Relaxed structures from a DFT study of CHC adsorbed on Rh(111)

They can include metastable forms and reference structures, such as a clean host or a free molecule. Learned potentials proposed many of the starting structures, and made any amorphous part.

A slab (C2HRh64), relaxed in rev-vdW-DF2 with the first 32 atoms held:
67
Lattice="10.7803 0 0 -5.3901 9.336 0 0 0 22.5" pbc="T T F"
Rh 0 1.556 6
Rh 2.695 1.556 6
Rh 5.39 1.556 6
Rh 8.085 1.556 6
Rh -1.347 3.89 6
Rh 1.347 3.89 6
Rh 4.043 3.89 6
Rh 6.738 3.89 6
Rh -2.695 6.224 6
Rh 0 6.224 6
Rh 2.695 6.224 6
Rh 5.39 6.224 6
Rh -4.043 8.558 6
Rh -1.348 8.558 6
Rh 1.348 8.558 6
Rh 4.043 8.558 6
Rh 1.347 0.778 8.2
Rh 4.043 0.778 8.2
Rh 6.738 0.778 8.2
Rh 9.433 0.778 8.2
Rh 0 3.112 8.2
Rh 2.695 3.112 8.2
Rh 5.39 3.112 8.2
Rh 8.085 3.112 8.2
Rh -1.347 5.446 8.2
Rh 1.347 5.446 8.2
Rh 4.043 5.446 8.2
Rh 6.738 5.446 8.2
Rh -2.695 7.78 8.2
Rh 0 7.78 8.2
Rh 2.695 7.78 8.2
Rh 5.39 7.78 8.2
Rh 2.691 0.004 10.345
Rh 0 0.001 10.369
Rh 5.384 0.002 10.371
Rh 8.082 0.007 10.362
Rh -1.345 2.34 10.359
Rh 1.353 2.324 10.38
Rh 4.03 2.322 10.386
Rh 6.727 2.341 10.361
Rh -2.699 4.681 10.377
Rh -0.001 4.666 10.37
Rh 2.691 4.663 10.365
Rh 5.38 4.669 10.367
Rh -4.038 7.002 10.372
Rh -1.358 7.001 10.367
Rh 1.342 7.003 10.362
Rh 4.04 7.002 10.362
Rh -0.054 1.584 12.526
Rh 5.423 1.579 12.527
Rh 8.077 1.573 12.526
Rh -1.36 3.914 12.534
Rh 1.348 3.877 12.541
Rh 4.03 3.878 12.535
Rh 6.735 3.911 12.529
Rh 0.037 6.191 12.538
Rh 2.69 6.216 12.528
Rh 5.345 6.198 12.539
Rh 1.373 8.563 12.533
Rh 4.007 8.565 12.534
Rh -2.699 6.245 12.631
Rh -4.167 8.524 12.566
Rh -1.232 8.512 12.565
Rh 2.686 1.57 12.668
C -2.698 9.277 13.73
C -2.701 7.925 14.08
H -2.701 7.492 15.086

A slab (C2HRh64), relaxed in rev-vdW-DF2 with the first 32 atoms held:
67
Lattice="10.7803 0 0 -5.3901 9.336 0 0 0 22.5" pbc="T T F"
Rh 0 1.556 6
Rh 2.695 1.556 6
Rh 5.39 1.556 6
Rh 8.085 1.556 6
Rh -1.347 3.89 6
Rh 1.347 3.89 6
Rh 4.043 3.89 6
Rh 6.738 3.89 6
Rh -2.695 6.224 6
Rh 0 6.224 6
Rh 2.695 6.224 6
Rh 5.39 6.224 6
Rh -4.043 8.558 6
Rh -1.348 8.558 6
Rh 1.348 8.558 6
Rh 4.043 8.558 6
Rh 1.347 0.778 8.2
Rh 4.043 0.778 8.2
Rh 6.738 0.778 8.2
Rh 9.433 0.778 8.2
Rh 0 3.112 8.2
Rh 2.695 3.112 8.2
Rh 5.39 3.112 8.2
Rh 8.085 3.112 8.2
Rh -1.347 5.446 8.2
Rh 1.347 5.446 8.2
Rh 4.043 5.446 8.2
Rh 6.738 5.446 8.2
Rh -2.695 7.78 8.2
Rh 0 7.78 8.2
Rh 2.695 7.78 8.2
Rh 5.39 7.78 8.2
Rh 2.69 0.008 10.371
Rh 5.384 0.007 10.373
Rh 8.073 0.005 10.365
Rh 10.773 0.002 10.362
Rh 1.347 2.333 10.366
Rh 4.041 2.337 10.354
Rh 6.728 2.341 10.367
Rh 9.42 2.335 10.368
Rh -0.009 4.668 10.363
Rh 2.693 4.667 10.372
Rh 5.385 4.663 10.371
Rh 8.067 4.662 10.379
Rh -1.358 7.001 10.361
Rh 1.337 7.001 10.367
Rh 4.038 6.998 10.365
Rh 6.726 7 10.367
Rh 8.111 1.529 12.539
Rh -0.006 1.555 12.527
Rh -1.36 3.891 12.533
Rh 1.305 3.899 12.53
Rh -2.707 6.223 12.526
Rh -0.016 6.226 12.528
Rh 2.679 6.225 12.53
Rh 5.371 6.266 12.537
Rh -1.363 8.534 12.528
Rh -4.053 8.56 12.527
Rh 1.332 8.559 12.532
Rh 4.027 8.556 12.526
Rh 2.655 1.545 12.573
Rh 5.362 1.492 12.618
Rh 3.951 3.909 12.623
Rh 6.791 3.922 12.637
C 5.502 3.2 13.851
C 4.374 2.529 14.2
H 3.886 2.242 15.131

A slab (C2HRh64), relaxed in rev-vdW-DF2 with the first 32 atoms held:
67
Lattice="10.7803 0 0 -5.3901 9.336 0 0 0 22.5" pbc="T T F"
Rh 0 1.556 6
Rh 2.695 1.556 6
Rh 5.39 1.556 6
Rh 8.085 1.556 6
Rh -1.347 3.89 6
Rh 1.347 3.89 6
Rh 4.043 3.89 6
Rh 6.738 3.89 6
Rh -2.695 6.224 6
Rh 0 6.224 6
Rh 2.695 6.224 6
Rh 5.39 6.224 6
Rh -4.043 8.558 6
Rh -1.348 8.558 6
Rh 1.348 8.558 6
Rh 4.043 8.558 6
Rh 1.347 0.778 8.2
Rh 4.043 0.778 8.2
Rh 6.738 0.778 8.2
Rh 9.433 0.778 8.2
Rh 0 3.112 8.2
Rh 2.695 3.112 8.2
Rh 5.39 3.112 8.2
Rh 8.085 3.112 8.2
Rh -1.347 5.446 8.2
Rh 1.347 5.446 8.2
Rh 4.043 5.446 8.2
Rh 6.738 5.446 8.2
Rh -2.695 7.78 8.2
Rh 0 7.78 8.2
Rh 2.695 7.78 8.2
Rh 5.39 7.78 8.2
Rh -0.005 0.008 10.371
Rh 2.689 0.007 10.374
Rh 5.379 0.005 10.365
Rh 8.078 0.002 10.362
Rh 1.346 2.337 10.354
Rh 4.034 2.341 10.367
Rh 6.726 2.335 10.368
Rh 9.432 2.332 10.366
Rh -0.002 4.666 10.373
Rh 2.691 4.663 10.371
Rh 5.373 4.662 10.379
Rh 8.077 4.668 10.363
Rh -1.358 7.001 10.366
Rh 1.343 6.998 10.365
Rh 4.031 6.999 10.367
Rh 6.727 7.001 10.361
Rh 5.415 1.53 12.539
Rh 8.079 1.555 12.527
Rh -1.39 3.899 12.53
Rh 6.725 3.892 12.533
Rh -2.711 6.226 12.528
Rh -0.015 6.225 12.531
Rh 5.378 6.223 12.527
Rh 2.676 6.266 12.537
Rh -4.058 8.534 12.528
Rh -1.363 8.559 12.532
Rh 1.332 8.556 12.526
Rh 4.033 8.56 12.528
Rh -0.041 1.545 12.573
Rh 2.666 1.492 12.619
Rh 1.257 3.909 12.623
Rh 4.097 3.922 12.638
C 2.81 3.199 13.853
C 1.68 2.532 14.2
H 1.186 2.243 15.127
